Relaxed structures: P63/mmc Ru(0001) on Pm-3m MgPd(110)

12 cells of Ru(0001) on 5 of MgPd(110), with [1-210] along [1-1-2]; the film is strained by −3.0% and −5.0% in the plane and +1.9% along its normal. The learned potential PET-MAD placed the film on the substrate, for up to three pairs of terminations. DFT then relaxed up to 6 Å on each side of the interface, with the rest of the substrate held and the rest of the film rigid, and the same atoms of each slab alone.

The interface (Mg30Pd30Ru72), relaxed in r2SCAN+rVV10:
132
Lattice="-6.2844 4.4437 0 -3.1422 -8.8875 0 0 0 38.4" pbc="T T F"
Mg -3.143 -6.664 7.044
Mg -6.285 -2.22 7.044
Mg -3.143 -2.22 7.044
Mg -6.285 2.223 7.044
Mg -3.143 2.223 7.044
Pd -7.855 -4.443 7.273
Pd -4.713 -4.443 7.273
Pd -1.571 -4.443 7.273
Pd -4.713 0.001 7.273
Pd -1.571 0.001 7.273
Pd -4.713 -6.667 9.334
Pd -7.855 -2.223 9.334
Pd -4.713 -2.223 9.334
Pd -1.571 -2.223 9.334
Pd -4.713 2.221 9.334
Mg -6.284 -4.445 9.37
Mg -3.142 -4.445 9.37
Mg -6.284 -0.001 9.37
Mg -3.142 -0.001 9.37
Mg 0 -0.001 9.37
Mg -3.142 -6.666 11.554
Pd -7.856 -4.444 11.554
Pd -4.713 -4.444 11.554
Pd -1.571 -4.444 11.554
Mg -6.284 -2.222 11.554
Mg -3.142 -2.222 11.554
Pd -4.713 0 11.554
Pd -1.571 0 11.554
Mg -6.284 2.222 11.554
Mg -3.142 2.222 11.554
Pd -4.712 -6.667 13.767
Mg -6.277 -4.446 13.761
Mg -3.141 -4.442 13.758
Pd -7.846 -2.224 13.756
Pd -4.717 -2.217 13.758
Pd -1.569 -2.217 13.768
Mg -6.287 0.006 13.762
Mg -3.14 0.005 13.759
Pd -4.712 2.224 13.775
Mg -6.283 4.441 13.761
Mg -6.26 -6.66 16.022
Mg -3.114 -6.673 15.975
Pd -7.844 -4.455 15.953
Pd -4.703 -4.45 15.958
Pd -1.574 -4.432 15.958
Mg -6.281 -2.217 15.998
Mg -3.159 -2.21 15.981
Pd -4.713 0.018 15.952
Pd -1.571 0.005 15.963
Mg -6.304 2.225 16.026
Pd -4.547 -6.678 18.207
Mg -6.339 -4.468 18.212
Mg -3.128 -4.435 18.212
Pd -4.732 -2.339 18.176
Pd -1.731 -2.17 18.228
Pd -7.832 -2.108 18.184
Mg -6.216 0.046 18.197
Mg -3.173 0.079 18.191
Pd -4.702 2.231 18.204
Mg -6.255 4.37 18.178
Ru -5.562 -6.862 20.648
Ru -3.167 -5.782 20.628
Ru -7.645 -5.374 20.631
Ru -5.214 -4.263 20.636
Ru -2.919 -3.133 20.636
Ru -4.729 0.903 20.62
Ru -6.797 2.389 20.622
Ru -3.458 -8.3 20.69
Ru -7.34 -2.806 20.665
Ru -5.02 -1.642 20.675
Ru -2.617 -0.595 20.679
Ru -7.14 -0.213 20.663
Ru -4.662 -5.645 22.747
Ru -6.226 1.019 22.742
Ru -2.555 -7.122 22.766
Ru -2.311 -4.528 22.76
Ru -6.745 -4.168 22.755
Ru -4.398 -3.047 22.757
Ru -2.03 -1.947 22.765
Ru -6.494 -1.568 22.761
Ru -4.13 -0.457 22.763
Ru -1.785 0.657 22.761
Ru -3.884 2.136 22.762
Ru -5.965 3.617 22.753
Ru -3.438 -8.347 24.923
Ru -5.534 -6.863 24.925
Ru -3.176 -5.753 24.92
Ru -7.625 -5.381 24.921
Ru -5.268 -4.272 24.918
Ru -2.913 -3.162 24.921
Ru -7.365 -2.795 24.925
Ru -5.009 -1.68 24.927
Ru -2.649 -0.572 24.923
Ru -7.104 -0.198 24.924
Ru -4.747 0.911 24.917
Ru -6.841 2.393 24.925
Ru -2.567 -7.124 27.132
Ru -4.662 -5.643 27.132
Ru -2.305 -4.532 27.132
Ru -6.757 -4.162 27.132
Ru -4.4 -3.051 27.132
Ru -2.044 -1.94 27.132
Ru -6.495 -1.57 27.132
Ru -4.138 -0.459 27.132
Ru -1.782 0.652 27.132
Ru -6.233 1.022 27.132
Ru -3.877 2.133 27.132
Ru -5.971 3.615 27.132
Ru -3.435 -8.35 29.309
Ru -5.529 -6.868 29.309
Ru -3.173 -5.757 29.309
Ru -7.624 -5.387 29.309
Ru -5.267 -4.276 29.309
Ru -2.911 -3.165 29.309
Ru -7.362 -2.795 29.309
Ru -5.006 -1.684 29.309
Ru -2.649 -0.573 29.309
Ru -7.101 -0.203 29.309
Ru -4.744 0.908 29.309
Ru -6.839 2.389 29.309
Ru -2.568 -7.126 31.421
Ru -4.663 -5.645 31.421
Ru -2.306 -4.534 31.421
Ru -6.758 -4.164 31.421
Ru -4.401 -3.053 31.421
Ru -2.045 -1.942 31.421
Ru -6.496 -1.572 31.421
Ru -4.139 -0.461 31.421
Ru -1.783 0.65 31.421
Ru -6.234 1.02 31.421
Ru -3.877 2.131 31.421
Ru -5.972 3.613 31.421

The strained slab of P63/mmc Ru(0001) alone (Ru72), relaxed in r2SCAN+rVV10:
72
Lattice="-6.2844 4.4437 0 -3.1422 -8.8875 0 0 0 24" pbc="T T F"
Ru -3.436 -8.34 6.599
Ru -5.531 -6.859 6.599
Ru -3.174 -5.748 6.599
Ru -7.626 -5.378 6.599
Ru -5.269 -4.267 6.599
Ru -2.912 -3.156 6.599
Ru -7.364 -2.786 6.599
Ru -5.007 -1.675 6.599
Ru -2.651 -0.564 6.599
Ru -7.102 -0.194 6.599
Ru -4.745 0.917 6.599
Ru -6.84 2.399 6.599
Ru -2.567 -7.12 8.706
Ru -4.662 -5.639 8.706
Ru -2.305 -4.528 8.706
Ru -6.757 -4.157 8.706
Ru -4.4 -3.046 8.706
Ru -2.043 -1.935 8.706
Ru -6.495 -1.565 8.706
Ru -4.138 -0.454 8.706
Ru -1.781 0.657 8.706
Ru -6.233 1.027 8.706
Ru -3.876 2.138 8.706
Ru -5.971 3.619 8.706
Ru -3.437 -8.343 10.876
Ru -5.532 -6.862 10.876
Ru -3.175 -5.751 10.876
Ru -7.627 -5.38 10.876
Ru -5.27 -4.269 10.876
Ru -2.914 -3.159 10.876
Ru -7.365 -2.788 10.876
Ru -5.008 -1.677 10.876
Ru -2.652 -0.566 10.876
Ru -7.103 -0.196 10.876
Ru -4.746 0.915 10.876
Ru -6.841 2.396 10.876
Ru -2.561 -7.122 13.081
Ru -4.655 -5.641 13.081
Ru -2.299 -4.53 13.081
Ru -6.75 -4.16 13.081
Ru -4.393 -3.049 13.081
Ru -2.037 -1.938 13.081
Ru -6.488 -1.568 13.081
Ru -4.132 -0.457 13.081
Ru -1.775 0.654 13.081
Ru -6.226 1.025 13.081
Ru -3.87 2.135 13.081
Ru -5.964 3.617 13.081
Ru -3.428 -8.348 15.258
Ru -5.522 -6.866 15.258
Ru -3.166 -5.755 15.258
Ru -7.617 -5.385 15.258
Ru -5.261 -4.274 15.258
Ru -2.904 -3.163 15.258
Ru -7.355 -2.793 15.258
Ru -4.999 -1.682 15.258
Ru -2.642 -0.571 15.258
Ru -7.094 -0.201 15.258
Ru -4.737 0.91 15.258
Ru -6.832 2.392 15.258
Ru -2.561 -7.124 17.37
Ru -4.656 -5.643 17.37
Ru -2.3 -4.532 17.37
Ru -6.751 -4.162 17.37
Ru -4.394 -3.051 17.37
Ru -2.038 -1.94 17.37
Ru -6.489 -1.57 17.37
Ru -4.132 -0.459 17.37
Ru -1.776 0.652 17.37
Ru -6.227 1.022 17.37
Ru -3.871 2.133 17.37
Ru -5.965 3.615 17.37
